Relaxed structures from a DFT study of the reaction GeH4(g) + Cl* → H* + GeH3Cl(g) (exchange with a surface group; the two bonds swap partners) at a surface Si atom on Cl-covered Si(001)-2×1, with one C atom just under the site

They can include metastable forms and reference structures, such as a clean host or a free molecule. Learned potentials proposed many of the starting structures, and made any amorphous part.

A slab (CCl16H32Si111), relaxed in r2SCAN+rVV10 with the first 64 atoms held:
160
Lattice="15.3748 0 0 0 15.3748 0 0 0 27.5" pbc="T T F"
H 1.922 0.789 6
H 5.766 0.789 6
H 9.609 0.789 6
H 13.453 0.789 6
H 1.922 3.055 6
H 5.766 3.055 6
H 9.609 3.055 6
H 13.453 3.055 6
H 1.922 4.633 6
H 5.766 4.633 6
H 9.609 4.633 6
H 13.453 4.633 6
H 1.922 6.899 6
H 5.766 6.899 6
H 9.609 6.899 6
H 13.453 6.899 6
H 1.922 8.476 6
H 5.766 8.476 6
H 9.609 8.476 6
H 13.453 8.476 6
H 1.922 10.742 6
H 5.766 10.742 6
H 9.609 10.742 6
H 13.453 10.742 6
H 1.922 12.32 6
H 5.766 12.32 6
H 9.609 12.32 6
H 13.453 12.32 6
H 1.922 14.586 6
H 5.766 14.586 6
H 9.609 14.586 6
H 13.453 14.586 6
Si 1.922 1.922 6.968
Si 5.766 1.922 6.968
Si 9.609 1.922 6.968
Si 13.453 1.922 6.968
Si 1.922 5.766 6.968
Si 5.766 5.766 6.968
Si 9.609 5.766 6.968
Si 13.453 5.766 6.968
Si 1.922 9.609 6.968
Si 5.766 9.609 6.968
Si 9.609 9.609 6.968
Si 13.453 9.609 6.968
Si 1.922 13.453 6.968
Si 5.766 13.453 6.968
Si 9.609 13.453 6.968
Si 13.453 13.453 6.968
Si 0 1.922 8.327
Si 3.844 1.922 8.327
Si 7.687 1.922 8.327
Si 11.531 1.922 8.327
Si 0 5.766 8.327
Si 3.844 5.766 8.327
Si 7.687 5.766 8.327
Si 11.531 5.766 8.327
Si 0 9.609 8.327
Si 3.844 9.609 8.327
Si 7.687 9.609 8.327
Si 11.531 9.609 8.327
Si 0 13.453 8.327
Si 3.844 13.453 8.327
Si 7.687 13.453 8.327
Si 11.531 13.453 8.327
Si 15.332 0.002 9.69
Si 7.657 3.838 9.671
Si 15.362 3.847 9.689
Si 3.902 3.859 9.698
Si 11.556 3.857 9.693
Si 3.901 7.672 9.698
Si 7.656 7.693 9.671
Si 11.556 7.674 9.693
Si 15.362 7.684 9.689
Si 3.861 11.535 9.676
Si 7.646 11.534 9.676
Si 11.562 11.534 9.681
Si 15.332 11.529 9.69
Si 3.86 15.371 9.676
Si 7.646 15.372 9.676
Si 11.561 15.371 9.681
Si 9.602 11.549 10.943
Si 9.602 15.357 10.943
Si 1.914 0.002 10.963
Si 1.949 3.853 10.973
Si 9.586 3.865 10.967
Si 1.949 7.678 10.973
Si 9.586 7.666 10.967
Si 1.913 11.53 10.964
Si 13.438 0.007 11.136
Si 13.46 3.842 11.109
Si 5.808 3.877 11.146
Si 5.808 7.654 11.146
Si 13.461 7.689 11.109
Si 5.749 11.542 11.099
Si 13.439 11.524 11.136
Si 5.749 15.364 11.099
Si 9.598 1.91 12.232
Si 9.598 9.621 12.232
Si 1.922 1.924 12.286
Si 2.041 5.765 12.312
Si 9.444 5.766 12.346
Si 1.922 9.607 12.286
Si 1.907 13.453 12.284
Si 9.588 13.453 12.29
Si 5.738 1.914 12.469
Si 13.43 1.941 12.534
Si 13.471 5.766 12.488
Si 5.738 9.617 12.469
Si 13.43 9.59 12.534
Si 5.753 13.453 12.51
Si 13.431 13.453 12.53
Si 6.089 5.765 12.621
C 7.872 5.765 13.561
Si 7.751 2.006 13.667
Si 0.14 5.765 13.737
Si 11.42 5.766 13.709
Si 7.752 9.525 13.666
Si 0.09 1.931 13.764
Si 3.753 1.924 13.767
Si 11.382 1.952 13.761
Si 3.929 5.765 13.813
Si 0.09 9.6 13.764
Si 3.753 9.607 13.768
Si 11.382 9.579 13.761
Si 0.08 13.453 13.77
Si 3.738 13.453 13.759
Si 7.759 13.453 13.778
Si 11.407 13.453 13.78
Si 8.26 4.143 14.601
Si 8.259 7.388 14.601
Si 10.669 3.91 14.899
Si 10.668 7.621 14.899
Si 0.706 0.005 14.976
Si 3.126 0 14.976
Si 10.779 0.023 14.973
Si 8.36 0.08 14.959
Si 0.737 3.855 14.963
Si 3.164 3.855 14.991
Si 0.737 7.676 14.963
Si 3.164 7.676 14.991
Si 0.706 11.526 14.977
Si 3.126 11.531 14.976
Si 8.36 11.451 14.959
Si 10.779 11.508 14.973
Cl 7.332 4.112 16.439
Cl 7.33 7.42 16.438
Cl 0.002 0.008 16.911
Cl 11.479 0.026 16.91
Cl 7.652 0.098 16.892
Cl 11.127 3.867 16.905
Cl 15.371 3.861 16.886
Cl 11.128 7.665 16.905
Cl 15.37 7.669 16.885
Cl 7.651 11.432 16.892
Cl 0.002 11.523 16.912
Cl 3.824 11.545 16.913
Cl 11.479 11.506 16.91
Cl 3.825 15.363 16.912
Cl 3.759 3.8 16.962
Cl 3.758 7.733 16.962

A slab (CCl16GeH36Si111), relaxed in r2SCAN+rVV10 with the first 64 atoms held:
165
Lattice="15.3748 0 0 0 15.3748 0 0 0 27.5" pbc="T T F"
H 1.922 0.789 6
H 5.766 0.789 6
H 9.609 0.789 6
H 13.453 0.789 6
H 1.922 3.055 6
H 5.766 3.055 6
H 9.609 3.055 6
H 13.453 3.055 6
H 1.922 4.633 6
H 5.766 4.633 6
H 9.609 4.633 6
H 13.453 4.633 6
H 1.922 6.899 6
H 5.766 6.899 6
H 9.609 6.899 6
H 13.453 6.899 6
H 1.922 8.476 6
H 5.766 8.476 6
H 9.609 8.476 6
H 13.453 8.476 6
H 1.922 10.742 6
H 5.766 10.742 6
H 9.609 10.742 6
H 13.453 10.742 6
H 1.922 12.32 6
H 5.766 12.32 6
H 9.609 12.32 6
H 13.453 12.32 6
H 1.922 14.586 6
H 5.766 14.586 6
H 9.609 14.586 6
H 13.453 14.586 6
Si 1.922 1.922 6.968
Si 5.766 1.922 6.968
Si 9.609 1.922 6.968
Si 13.453 1.922 6.968
Si 1.922 5.766 6.968
Si 5.766 5.766 6.968
Si 9.609 5.766 6.968
Si 13.453 5.766 6.968
Si 1.922 9.609 6.968
Si 5.766 9.609 6.968
Si 9.609 9.609 6.968
Si 13.453 9.609 6.968
Si 1.922 13.453 6.968
Si 5.766 13.453 6.968
Si 9.609 13.453 6.968
Si 13.453 13.453 6.968
Si 0 1.922 8.327
Si 3.844 1.922 8.327
Si 7.687 1.922 8.327
Si 11.531 1.922 8.327
Si 0 5.766 8.327
Si 3.844 5.766 8.327
Si 7.687 5.766 8.327
Si 11.531 5.766 8.327
Si 0 9.609 8.327
Si 3.844 9.609 8.327
Si 7.687 9.609 8.327
Si 11.531 9.609 8.327
Si 0 13.453 8.327
Si 3.844 13.453 8.327
Si 7.687 13.453 8.327
Si 11.531 13.453 8.327
Si 15.332 0.002 9.691
Si 7.656 3.838 9.671
Si 15.362 3.847 9.689
Si 3.901 3.859 9.697
Si 11.557 3.857 9.693
Si 3.901 7.672 9.698
Si 7.656 7.693 9.671
Si 11.557 7.674 9.693
Si 15.362 7.684 9.689
Si 3.861 11.535 9.676
Si 7.646 11.534 9.676
Si 11.561 11.535 9.682
Si 15.332 11.529 9.691
Si 3.86 15.371 9.676
Si 7.646 15.372 9.676
Si 11.562 15.371 9.681
Si 9.602 11.549 10.943
Si 9.602 15.356 10.942
Si 1.914 0.002 10.964
Si 1.949 3.853 10.973
Si 9.587 3.865 10.966
Si 1.949 7.678 10.973
Si 9.587 7.667 10.966
Si 1.914 11.53 10.964
Si 13.438 0.007 11.136
Si 13.46 3.842 11.11
Si 5.807 3.877 11.146
Si 5.807 7.654 11.146
Si 13.46 7.689 11.11
Si 5.749 11.542 11.099
Si 13.439 11.524 11.136
Si 5.748 15.363 11.099
Si 9.6 1.91 12.23
Si 9.598 9.621 12.231
Si 1.922 1.924 12.287
Si 2.04 5.766 12.313
Si 9.444 5.766 12.345
Si 1.922 9.607 12.287
Si 1.907 13.453 12.284
Si 9.588 13.453 12.291
Si 5.737 1.914 12.468
Si 13.429 1.941 12.534
Si 13.471 5.765 12.489
Si 5.737 9.617 12.469
Si 13.43 9.59 12.534
Si 5.753 13.453 12.51
Si 13.431 13.453 12.531
Si 6.088 5.766 12.619
C 7.871 5.766 13.557
Si 7.752 2.005 13.661
Si 0.14 5.765 13.738
Si 11.42 5.765 13.711
Si 7.751 9.524 13.666
Si 0.09 1.931 13.765
Si 3.753 1.925 13.769
Si 11.381 1.953 13.762
Si 3.929 5.765 13.814
Si 0.09 9.6 13.765
Si 3.753 9.607 13.769
Si 11.381 9.58 13.761
Si 0.08 13.453 13.771
Si 3.738 13.453 13.76
Si 7.759 13.453 13.779
Si 11.407 13.453 13.781
Si 8.257 4.142 14.593
Si 8.259 7.388 14.599
Si 10.664 3.91 14.9
Si 10.667 7.621 14.898
Si 0.706 0.005 14.977
Si 3.127 0 14.977
Si 10.779 0.023 14.974
Si 8.359 0.081 14.959
Si 0.736 3.855 14.965
Si 3.164 3.856 14.993
Si 0.736 7.676 14.965
Si 3.164 7.676 14.992
Si 0.705 11.526 14.977
Si 3.126 11.531 14.977
Si 8.359 11.451 14.959
Si 10.779 11.508 14.974
Cl 7.307 4.102 16.421
Cl 7.325 7.415 16.434
Cl 0.002 0.008 16.912
Cl 11.478 0.027 16.91
Cl 7.652 0.107 16.892
Cl 11.113 3.867 16.909
Cl 15.368 3.861 16.887
Cl 11.131 7.667 16.904
Cl 15.37 7.67 16.887
Cl 7.651 11.43 16.892
Cl 0.002 11.523 16.912
Cl 3.824 11.544 16.913
Cl 11.478 11.505 16.91
Cl 3.826 15.364 16.913
Cl 3.756 3.803 16.965
Cl 3.76 7.73 16.963
H 9.183 5.974 18.894
H 6.777 5.592 19.367
H 8.408 3.744 19.665
Ge 8.197 5.245 19.791
H 8.408 5.667 21.237

A slab (CCl15H33Si111), relaxed in r2SCAN+rVV10 with the first 64 atoms held:
160
Lattice="15.3748 0 0 0 15.3748 0 0 0 27.5" pbc="T T F"
H 1.922 0.789 6
H 5.766 0.789 6
H 9.609 0.789 6
H 13.453 0.789 6
H 1.922 3.055 6
H 5.766 3.055 6
H 9.609 3.055 6
H 13.453 3.055 6
H 1.922 4.633 6
H 5.766 4.633 6
H 9.609 4.633 6
H 13.453 4.633 6
H 1.922 6.899 6
H 5.766 6.899 6
H 9.609 6.899 6
H 13.453 6.899 6
H 1.922 8.476 6
H 5.766 8.476 6
H 9.609 8.476 6
H 13.453 8.476 6
H 1.922 10.742 6
H 5.766 10.742 6
H 9.609 10.742 6
H 13.453 10.742 6
H 1.922 12.32 6
H 5.766 12.32 6
H 9.609 12.32 6
H 13.453 12.32 6
H 1.922 14.586 6
H 5.766 14.586 6
H 9.609 14.586 6
H 13.453 14.586 6
Si 1.922 1.922 6.968
Si 5.766 1.922 6.968
Si 9.609 1.922 6.968
Si 13.453 1.922 6.968
Si 1.922 5.766 6.968
Si 5.766 5.766 6.968
Si 9.609 5.766 6.968
Si 13.453 5.766 6.968
Si 1.922 9.609 6.968
Si 5.766 9.609 6.968
Si 9.609 9.609 6.968
Si 13.453 9.609 6.968
Si 1.922 13.453 6.968
Si 5.766 13.453 6.968
Si 9.609 13.453 6.968
Si 13.453 13.453 6.968
Si 0 1.922 8.327
Si 3.844 1.922 8.327
Si 7.687 1.922 8.327
Si 11.531 1.922 8.327
Si 0 5.766 8.327
Si 3.844 5.766 8.327
Si 7.687 5.766 8.327
Si 11.531 5.766 8.327
Si 0 9.609 8.327
Si 3.844 9.609 8.327
Si 7.687 9.609 8.327
Si 11.531 9.609 8.327
Si 0 13.453 8.327
Si 3.844 13.453 8.327
Si 7.687 13.453 8.327
Si 11.531 13.453 8.327
Si 11.556 -0.001 9.685
Si 15.33 0.002 9.69
Si 7.66 3.836 9.667
Si 15.362 3.847 9.688
Si 3.902 3.858 9.695
Si 11.56 3.856 9.691
Si 3.902 7.673 9.697
Si 7.658 7.694 9.669
Si 11.558 7.676 9.692
Si 15.362 7.685 9.688
Si 3.864 11.533 9.678
Si 7.648 11.534 9.676
Si 11.558 11.533 9.687
Si 15.331 11.53 9.691
Si 3.861 15.372 9.677
Si 7.646 15.372 9.677
Si 1.912 0 10.962
Si 1.949 3.852 10.97
Si 9.591 3.861 10.959
Si 1.949 7.678 10.968
Si 9.589 7.672 10.963
Si 1.912 11.53 10.962
Si 9.597 11.543 10.953
Si 9.595 15.362 10.953
Si 13.436 0.008 11.136
Si 13.462 3.844 11.112
Si 5.811 3.871 11.138
Si 5.81 7.657 11.143
Si 13.461 7.691 11.109
Si 5.755 11.541 11.101
Si 13.438 11.524 11.139
Si 5.75 15.364 11.102
Si 9.586 1.919 12.245
Si 9.582 9.615 12.247
Si 1.92 1.923 12.282
Si 2.04 5.765 12.307
Si 9.448 5.765 12.321
Si 1.918 9.606 12.282
Si 1.905 13.452 12.283
Si 9.585 13.453 12.294
Si 5.739 1.914 12.471
Si 13.428 1.942 12.534
Si 13.474 5.769 12.491
Si 5.749 9.616 12.474
Si 13.43 9.588 12.537
Si 5.755 13.452 12.51
Si 13.429 13.454 12.53
Si 6.1 5.761 12.599
C 7.885 5.762 13.517
Si 7.74 2.014 13.694
Si 0.146 5.77 13.743
Si 11.416 5.772 13.7
Si 7.746 9.503 13.706
Si 0.089 1.93 13.763
Si 3.75 1.923 13.762
Si 11.379 1.956 13.764
Si 3.939 5.76 13.792
Si 0.093 9.595 13.77
Si 3.755 9.61 13.752
Si 11.376 9.579 13.762
Si 0.08 13.453 13.77
Si 3.738 13.452 13.756
Si 7.757 13.452 13.785
Si 11.405 13.455 13.781
Si 8.258 4.171 14.593
Si 8.255 7.351 14.626
Si 10.665 3.918 14.893
Si 10.657 7.622 14.899
Si 0.706 0.005 14.977
Si 3.127 0 14.972
Si 10.781 0.026 14.975
Si 8.36 0.079 14.969
Si 0.741 3.855 14.961
Si 3.168 3.857 14.982
Si 0.762 7.676 14.975
Si 3.195 7.673 14.971
Si 8.36 11.45 14.968
Si 0.708 11.526 14.975
Si 3.128 11.528 14.971
Si 10.781 11.509 14.974
H 7.624 7.202 15.961
Cl 7.331 4.335 16.428
Cl 0.009 0.007 16.914
Cl 11.482 0.03 16.91
Cl 7.663 0.101 16.906
Cl 0.004 3.859 16.886
Cl 11.124 3.875 16.901
Cl 0.06 7.669 16.912
Cl 3.902 7.722 16.909
Cl 11.168 7.664 16.897
Cl 7.663 11.432 16.908
Cl 0.005 11.526 16.91
Cl 3.831 11.538 16.907
Cl 11.483 11.506 16.91
Cl 3.828 15.364 16.907
Cl 3.773 3.798 16.95
